Relaxed point defects in Ca6Cd2As2S5 (Cmmm)

Each is one defect in a periodic cell, named by the atoms that it adds and removes. Nearby atoms may have rearranged, and its site needn't be the most stable one. Unless it was free, the lattice is the bulk crystal's, which may come from another functional.

One S vacancy (As16Ca48Cd16S39), relaxed in r2SCAN:
119
Lattice="0 0 11.7115 -11.6364 0 -17.5673 -2.9091 -21.6049 17.5673" pbc="T T T"
S -11.639 -2.832 -14.639
S -11.631 -5.636 -11.718
Ca -11.637 -2.803 -11.71
Ca -8.727 -0.001 -11.712
Ca -11.535 -5.668 -8.784
S -11.641 -2.848 -8.784
Ca -8.721 -2.837 -8.784
Ca -11.636 -0.007 -8.784
S -8.727 -0.002 -8.784
Ca -5.818 0 -8.784
Ca -11.641 -8.306 -5.861
Ca -8.727 -5.647 -5.856
Ca -11.637 -2.803 -5.857
S -8.727 -2.834 -5.856
Ca -5.817 -2.803 -5.854
Ca -8.727 -0.001 -5.856
S -5.817 -0.005 -5.855
S -11.631 -5.636 -5.849
Cd -10.184 -10.8 -4.308
As -11.641 -8.921 -2.928
Ca -11.616 -5.656 -2.928
Ca -5.92 -5.668 -2.928
S -8.738 -5.616 -2.928
Ca -8.733 -2.836 -2.928
S -5.813 -2.848 -2.928
S -8.727 -0.002 -2.928
Ca -5.819 -0.007 -2.928
S -2.909 -0.026 -2.928
Cd -10.184 -10.8 -1.547
Ca -11.636 -15.963 0
As -11.636 -12.532 0.003
As -8.727 -9.061 0
Ca -11.641 -8.306 0.005
Ca -5.813 -8.306 -0.005
Ca -8.727 -5.647 0
S -5.824 -5.636 0.006
S -8.727 -2.834 0
Ca -5.817 -2.803 -0.002
S -2.909 -2.848 -0.004
S -5.817 -0.005 -0.001
Ca -2.909 -0.006 0
Cd -7.271 -10.799 1.547
Cd -10.18 -10.796 1.552
Ca -11.636 -18.759 2.928
S -11.635 -15.987 2.928
As -8.721 -12.683 2.928
As -11.645 -8.907 2.928
As -5.814 -8.921 2.928
Ca -5.839 -5.656 2.928
S -8.716 -5.616 2.928
S -2.909 -5.615 2.928
S -5.815 -2.833 2.928
Ca -2.909 -2.832 2.928
S -2.909 -0.001 2.928
Ca 0 0 2.928
Cd -10.18 -10.796 4.304
Cd -7.271 -10.799 4.308
Ca -2.909 -5.659 5.752
S -5.824 -5.636 5.849
S -11.636 -18.776 5.856
Ca -11.636 -15.963 5.856
S -8.727 -15.97 5.856
Ca -8.727 -13.297 5.856
As -11.636 -12.532 5.852
As -5.819 -12.532 5.859
As -8.727 -9.061 5.856
As -2.909 -9.05 5.863
Ca -5.813 -8.306 5.861
S -2.909 -2.848 5.86
Ca -2.909 -0.006 5.856
S -0.001 -0.005 5.857
Cd -7.274 -10.796 7.408
Cd -4.364 -10.795 7.403
Ca -11.637 -18.76 8.784
S -8.727 -18.778 8.784
S -11.637 -15.991 8.784
Ca -8.728 -15.953 8.784
S -5.817 -15.988 8.784
As -8.733 -12.683 8.784
As -2.909 -12.67 8.784
As -5.809 -8.907 8.784
Ca -2.909 -2.865 8.784
Cd -7.274 -10.796 10.159
Cd -4.364 -10.795 10.164
Cd -1.454 -10.795 10.164
S -11.636 -18.776 11.711
Ca -8.727 -18.81 11.712
S -5.818 -18.78 11.713
S -8.727 -15.97 11.712
Ca -5.818 -15.965 11.712
Ca -8.727 -13.297 11.712
Ca -2.909 -13.296 11.715
As -5.819 -12.532 11.709
As -2.909 -9.05 11.704
S -0.001 -0.005 11.711
Ca -2.909 -5.659 11.815
Cd -4.358 -10.801 13.259
Cd -1.461 -10.801 13.259
S -8.725 -18.782 14.639
Ca -5.818 -18.768 14.639
Ca -8.726 -15.956 14.639
S -5.818 -15.997 14.639
Ca -2.91 -15.952 14.639
As -2.909 -12.696 14.639
Cd -4.358 -10.801 16.02
Cd -1.461 -10.801 16.02
Ca -8.727 -18.81 17.567
S -5.818 -18.78 17.566
Ca -2.909 -18.809 17.567
Ca -5.818 -15.965 17.567
S -2.909 -15.969 17.569
Ca -2.909 -13.296 17.564
Cd -1.454 -10.795 19.115
Ca -5.818 -18.759 20.495
S -2.909 -18.778 20.495
Ca -2.909 -15.954 20.495
Ca -2.909 -18.809 23.423
S -2.909 -15.969 23.421
S -2.911 -18.781 26.351
